Relaxed crystal structures

BiPtO (P4/nmm), relaxed in r2SCAN+rVV10:
{"group": "P4/nmm", "origin": 2, "cell": {"a": 3.852, "c": 7.253}, "sites": [["O", "2a", 0.75, 0.25, 0], ["Pt", "2b", 0.75, 0.25, 0.5], ["Bi", "2c", 0.25, 0.25, 0.1785]]}

BiRhO (P4/nmm), relaxed in r2SCAN+rVV10:
{"group": "P4/nmm", "origin": 2, "cell": {"a": 3.854, "c": 6.634}, "sites": [["O", "2a", 0.75, 0.25, 0], ["Rh", "2b", 0.75, 0.25, 0.5], ["Bi", "2c", 0.25, 0.25, 0.1984]]}

K6Bi2O (R-3), relaxed in r2SCAN+rVV10:
{"group": "R-3", "cell": {"a": 9.558, "c": 11.562}, "sites": [["O", "3a", 0, 0, 0], ["Bi", "6c", 0, 0, 0.3664], ["K", "18f", 0.1907, -0.0635, 0.126]]}

Na6Bi2O (R-3), relaxed in r2SCAN+rVV10:
{"group": "R-3", "cell": {"a": 8.468, "c": 10.535}, "sites": [["O", "3a", 0, 0, 0], ["Bi", "6c", 0, 0, 0.3516], ["Na", "18f", 0.2027, -0.0509, 0.1119]]}

Na6Bi2O (C2/m), relaxed in r2SCAN+rVV10:
{"group": "C2/m", "cell": {"a": 12.088, "b": 6.656, "c": 5.921, "beta": 111.57}, "sites": [["Na", "4i", 0.1243, 0, 0.7986], ["Na", "8j", 0.1135, 0.2482, 0.2254], ["Bi", "4i", 0.3721, 0, 0.2926], ["O", "2a", 0, 0, 0]]}

K6Bi2O (C2/m), relaxed in r2SCAN+rVV10:
{"group": "C2/m", "cell": {"a": 13.238, "b": 7.56, "c": 6.737, "beta": 112.73}, "sites": [["K", "4i", 0.1344, 0, 0.817], ["K", "8j", 0.1143, 0.2529, 0.2295], ["Bi", "4i", 0.3839, 0, 0.3032], ["O", "2a", 0, 0, 0]]}

K6Bi2O (C2/c), relaxed in r2SCAN+rVV10:
{"group": "C2/c", "cell": {"a": 13.17, "b": 7.579, "c": 12.516, "beta": 101}, "sites": [["O", "4e", 0, 0.1379, 0.25], ["K", "8f", 0.9348, 0.8922, 0.3561], ["K", "8f", 0.1837, 0.1274, 0.3624], ["K", "8f", 0.928, 0.3826, 0.355], ["Bi", "8f", 0.6901, 0.1304, 0.4032]]}

K6Bi2O (Amm2), relaxed in r2SCAN+rVV10:
{"group": "Amm2", "cell": {"a": 5.645, "b": 7.702, "c": 14.068}, "sites": [["O", "2a", 0, 0, 0], ["K", "4d", 0, 0.2179, 0.1348], ["K", "4d", 0, 0.2812, 0.9094], ["K", "2b", 0.5, 0, 0.0297], ["K", "2b", 0.5, 0, 0.7675], ["Bi", "2b", 0.5, 0, 0.296], ["Bi", "2b", 0.5, 0, 0.5232]]}

Na6Bi2O (C2/c), relaxed in r2SCAN+rVV10:
{"group": "C2/c", "cell": {"a": 11.666, "b": 6.862, "c": 11.254, "beta": 100.93}, "sites": [["O", "4e", 0, 0.1293, 0.25], ["Na", "8f", 0.9314, 0.8801, 0.3472], ["Na", "8f", 0.1802, 0.1207, 0.364], ["Na", "8f", 0.9354, 0.3547, 0.3653], ["Bi", "8f", 0.6853, 0.1076, 0.3981]]}
